Relaxed structures: CdS0.375Se0.5625Te0.0625/CdSe on ZnTe(001)

Each layer is strained to the substrate's lattice, and an alloy is one quasirandom cell.

A superlattice of the two layers (Cd48S9Se37Te2), relaxed in r2SCAN:
96
Lattice="8.6083 0 0 0 8.6083 0 0 0 36.4018" pbc="T T T"
Cd 4.255 4.276 0.703
Cd 0.004 0.004 0.808
Cd 4.304 0.025 0.751
Cd 0.053 4.301 0.759
S 2.179 0.024 2.169
S 6.432 0.029 2.166
S 2.179 4.277 2.178
Se 6.433 4.278 2.199
Cd 2.247 6.456 3.515
Cd 2.172 2.148 3.61
Cd 6.347 6.531 3.593
Cd 6.438 2.08 3.691
Se 0.026 2.124 5.164
Se 4.279 2.128 5.218
Te 0.019 6.474 5.167
Se 4.272 6.484 5.218
Cd 4.3 4.305 6.725
Cd 4.235 0.004 6.805
Cd 0.065 0.083 6.833
Cd 8.607 4.21 6.766
S 2.148 0.014 8.286
Se 6.456 0.013 8.274
Se 2.151 4.294 8.288
Se 6.452 4.293 8.285
Cd 2.082 6.522 9.733
Cd 2.089 2.091 9.755
Cd 6.518 2.149 9.827
Cd 6.522 6.462 9.804
Se 4.28 2.126 11.218
S 0.022 6.483 11.246
Se 4.279 6.482 11.223
S 0.023 2.129 11.251
Cd 0.067 4.309 12.607
Cd 0.005 0 12.691
Cd 4.233 4.295 12.692
Cd 4.301 0.011 12.773
S 2.135 0.022 14.122
S 6.473 0.026 14.11
S 2.131 4.282 14.118
Se 6.472 4.281 14.092
Cd 2.216 6.456 15.464
Cd 6.377 6.511 15.514
Cd 6.471 2.1 15.608
Cd 2.137 2.152 15.553
Se 0.015 2.145 17.14
Se 4.289 2.145 17.102
Se 4.284 6.464 17.113
Te 0.009 6.464 17.152
Cd 4.304 4.298 18.645
Cd 4.291 0.006 18.666
Cd 0.013 0.094 18.798
Cd 0 4.209 18.779
Se 2.191 0.019 20.281
Se 6.419 0.019 20.255
Se 2.19 4.285 20.255
Se 6.418 4.284 20.252
Cd 2.181 2.16 21.826
Cd 6.431 2.152 21.816
Cd 2.161 6.449 21.781
Cd 6.45 6.455 21.77
Se -0.001 2.153 23.324
Se 4.308 6.455 23.329
Se 8.607 6.454 23.308
Se 4.309 2.154 23.381
Cd 0.001 4.308 24.859
Cd 4.307 4.321 24.888
Cd 0.002 8.603 24.857
Cd 4.306 8.593 24.885
Se 2.146 4.308 26.409
Se 6.466 4.308 26.409
Se 2.146 8.605 26.409
Se 6.466 8.605 26.409
Cd 2.152 2.152 27.945
Cd 6.459 2.153 27.942
Cd 2.152 6.456 27.95
Cd 6.46 6.456 27.947
Se 0 2.155 29.482
Se 4.307 2.155 29.481
Se 0 6.453 29.482
Se 4.307 6.453 29.482
Cd 4.313 0 31.014
Cd 0 4.306 31.02
Cd 4.306 4.304 31.025
Cd 8.601 8.606 31.009
Se 2.149 8.6 32.531
Se 2.149 4.309 32.559
Se 6.461 4.31 32.564
Se 6.461 8.602 32.559
Cd 2.138 2.136 34.066
Cd 6.473 2.151 34.09
Cd 2.153 6.468 34.09
Cd 6.459 6.456 34.111
Se 0.011 2.137 35.635
Se 4.296 2.135 35.578
Se 0.011 6.471 35.647
Se 4.297 6.469 35.632
